Relaxed structures from a DFT study of the aqueous cleavage of the Si-O bond of Si(CH2NH2)(OH)2-OSiH3 (a cluster model of a low-k film or a silane's monolayer) by HF2⁻; 3 further explicit waters

They can include metastable forms and fragments. Learned potentials proposed many of the starting structures.

The reactants' complex (1 C, 2 F, 16 H, 1 N, 6 O and 2 Si atoms, charge -1, singlet), relaxed in B3LYP-D4 in a continuum of water:
28
pbc="F F F"
N -1.041 0.102 1.959
C 0.428 -0.151 1.896
Si 1.194 -0.021 0.176
O 0.504 1.216 -0.641
O 1.118 -1.404 -0.673
O 2.783 0.269 0.436
Si 4.318 -0.17 0.031
F -1.022 -2.112 -1.773
F -1.341 2.379 0.609
O -2.632 -1.341 0.147
O -3.133 1.206 -0.977
O -1.152 0.323 -2.8
H -1.596 -0.567 1.369
H -1.39 0.036 2.921
H 0.626 -1.15 2.312
H 0.919 0.579 2.556
H -0.209 1.767 -0.169
H 0.253 -1.706 -1.114
H 5.25 0.72 0.761
H 4.528 -0.021 -1.43
H 4.567 -1.58 0.421
H -1.264 1.063 1.585
H -2.952 -0.487 -0.223
H -2.039 -1.696 -0.569
H -2.525 1.703 -0.372
H -2.546 0.946 -1.723
H -1.152 -0.628 -2.516
H -0.494 0.725 -2.197

The products' complex (1 C, 2 F, 16 H, 1 N, 6 O and 2 Si atoms, charge -1, singlet), relaxed in B3LYP-D4 in a continuum of water:
28
pbc="F F F"
N -0.516 -0.913 -2.364
C -0.894 -2.125 -1.579
Si -0.602 -1.974 0.285
O 0.75 -1.233 0.643
O -1.946 -1.398 1.033
O 0.733 1.081 1.654
Si 1.548 1.412 3.047
F -0.595 -3.54 0.753
F -1.552 1.363 -1.586
O -1.987 1.287 0.975
O 0.859 2.257 -0.906
O 2.143 -0.216 -1.434
H -0.705 -1.047 -3.364
H 0.498 -0.709 -2.261
H -1.954 -2.341 -1.779
H -0.31 -2.972 -1.972
H 0.749 0.114 1.269
H -2.038 -0.405 1.063
H 1.05 0.582 4.175
H 3.006 1.163 2.895
H 1.329 2.844 3.36
H -1.022 -0.025 -2.056
H -1.876 1.369 -0.014
H -1.075 1.389 1.321
H 0.868 1.989 0.037
H -0.042 1.981 -1.214
H 1.744 -0.646 -0.63
H 1.836 0.714 -1.353

An intermediate (1 C, 2 F, 16 H, 1 N, 6 O and 2 Si atoms, charge -1, singlet), relaxed in B3LYP-D4 in a continuum of water:
28
pbc="F F F"
N -1.599 -0.222 0.285
C -0.902 -1.536 0.173
Si 0.971 -1.539 0.529
O 1.568 -2.268 1.927
O 2.02 -0.921 -0.642
O 0.912 0.019 1.395
Si 1.344 0.438 2.917
F 1.048 -3.076 -0.294
F -1.098 1.235 -1.881
O -3.031 2.611 -2.971
O 0.772 2.298 -0.289
O 0.603 -0.447 -3.056
H -2.615 -0.33 0.382
H -1.426 0.379 -0.57
H -1.373 -2.227 0.889
H -1.105 -1.927 -0.833
H 1.739 -3.215 1.823
H 2.287 -0.007 -0.465
H 2.786 0.206 3.192
H 1.083 1.895 3.062
H 0.546 -0.269 3.952
H -1.253 0.299 1.099
H -3.031 3.469 -2.523
H -2.287 2.105 -2.547
H 0.839 1.548 0.339
H 0.098 1.984 -0.938
H -0.053 0.185 -2.673
H 1.156 -0.689 -2.284
